Relaxed point defects in ZrSiO4 (I41/a)

Each is one defect in a periodic cell, named by the atoms that it adds and removes. Nearby atoms may have rearranged, and its site needn't be the most stable one. Unless it was free, the lattice is the bulk crystal's, which may come from another functional.

One Si vacancy (O72Si17Zr18), relaxed in r2SCAN:
107
Lattice="0 0 10.5341 7.1079 7.1079 -5.2671 -7.1079 7.1079 5.2671" pbc="T T T"
O 5.487 7.155 -3.194
O 3.113 7.162 -2.141
Zr 4.757 8.258 -1.361
Si 2.36 5.973 -1.292
Si 2.41 10.616 -1.289
O 5.74 6.561 -0.613
O 1.179 1.909 -0.452
O 3.544 5.16 -0.471
O 1.129 6.697 -0.475
O 3.647 9.884 -0.496
O 1.186 11.352 -0.445
O 1.138 4.296 0.506
O 3.566 7.534 0.467
O 1.133 9.02 0.527
Zr 4.667 5.892 1.229
Zr 0.016 1.183 1.305
Si 2.368 3.54 1.29
Zr -0.021 5.91 1.319
Si 2.369 8.282 1.327
Zr 0.003 10.631 1.361
O 1.636 2.329 2.132
O 3.122 4.769 2.106
O -1.64 9.503 2.126
O 3.125 9.505 2.128
O -1.634 4.754 2.156
O 1.653 7.047 2.154
O 1.645 11.78 2.159
O 4.135 7.07 3.028
O -0.733 2.313 3.126
O -0.749 7.045 3.138
O 0.748 9.493 3.145
O -0.699 11.774 3.14
O -4.033 4.776 3.157
O 0.747 4.765 3.154
O -3.953 9.482 3.168
Si -4.76 8.269 3.938
Si 4.781 8.293 3.927
Zr -2.368 10.657 3.93
Si 0.024 3.517 3.964
Zr -2.368 5.885 3.971
Zr 2.38 5.905 3.956
Si -0.002 8.27 3.956
Zr 2.381 10.654 3.959
Si 0.002 13.034 3.978
O 3.532 4.315 4.727
O 6.036 7.517 4.671
O 3.528 9 4.742
O 1.25 2.775 4.758
O -1.212 4.202 4.813
O -3.54 7.492 4.751
O 1.234 7.546 4.77
O -1.227 9.024 4.761
O 1.231 12.275 4.785
O -1.224 6.659 5.748
O 3.527 6.655 5.744
O -1.128 1.729 5.781
O -3.478 5.136 5.802
O 1.213 5.189 5.756
O -5.945 6.617 5.798
O -3.498 9.903 5.768
O 1.225 9.924 5.796
O -1.232 11.403 5.762
O -0.441 0.714 6.545
Zr -2.294 3.503 6.639
Si -4.703 5.886 6.612
Si 0.004 5.933 6.584
Si 4.732 5.897 6.582
Zr -2.371 8.277 6.571
Zr 2.368 8.285 6.581
Si -0.016 10.66 6.59
Zr 2.279 3.521 6.656
O 4.015 4.698 7.431
O -0.779 4.758 7.42
O -3.988 7.148 7.394
O 0.722 7.18 7.393
O -0.76 9.443 7.404
O 3.98 9.438 7.392
O 0.676 11.926 7.418
O 0.819 2.657 7.522
O -1.617 2.416 8.383
O -3.118 4.692 8.429
O 1.628 4.804 8.402
O -6.362 7.153 8.428
O -1.655 7.161 8.43
O 1.62 9.434 8.421
O -3.106 9.451 8.389
O -1.6 11.934 8.384
Zr 0.07 3.542 9.167
Zr -4.719 8.345 9.194
Zr -0.027 8.294 9.229
Si -2.356 10.693 9.189
Si -2.391 5.926 9.255
Zr 0.071 12.926 9.33
O -3.663 6.669 10.041
O -1.146 9.936 10.02
O -1.169 5.188 10.071
O -1.156 2.773 11.03
O -1.176 7.549 11.049
O -3.617 4.299 11.056
O -6.357 7.369 11.099
O -3.66 8.981 11.05
O -1.13 12.265 11.052
Si -2.37 3.546 11.836
Zr -4.803 5.936 11.888
Si -2.41 8.276 11.864
O -3.147 7.042 12.686
O -5.576 7.064 13.667
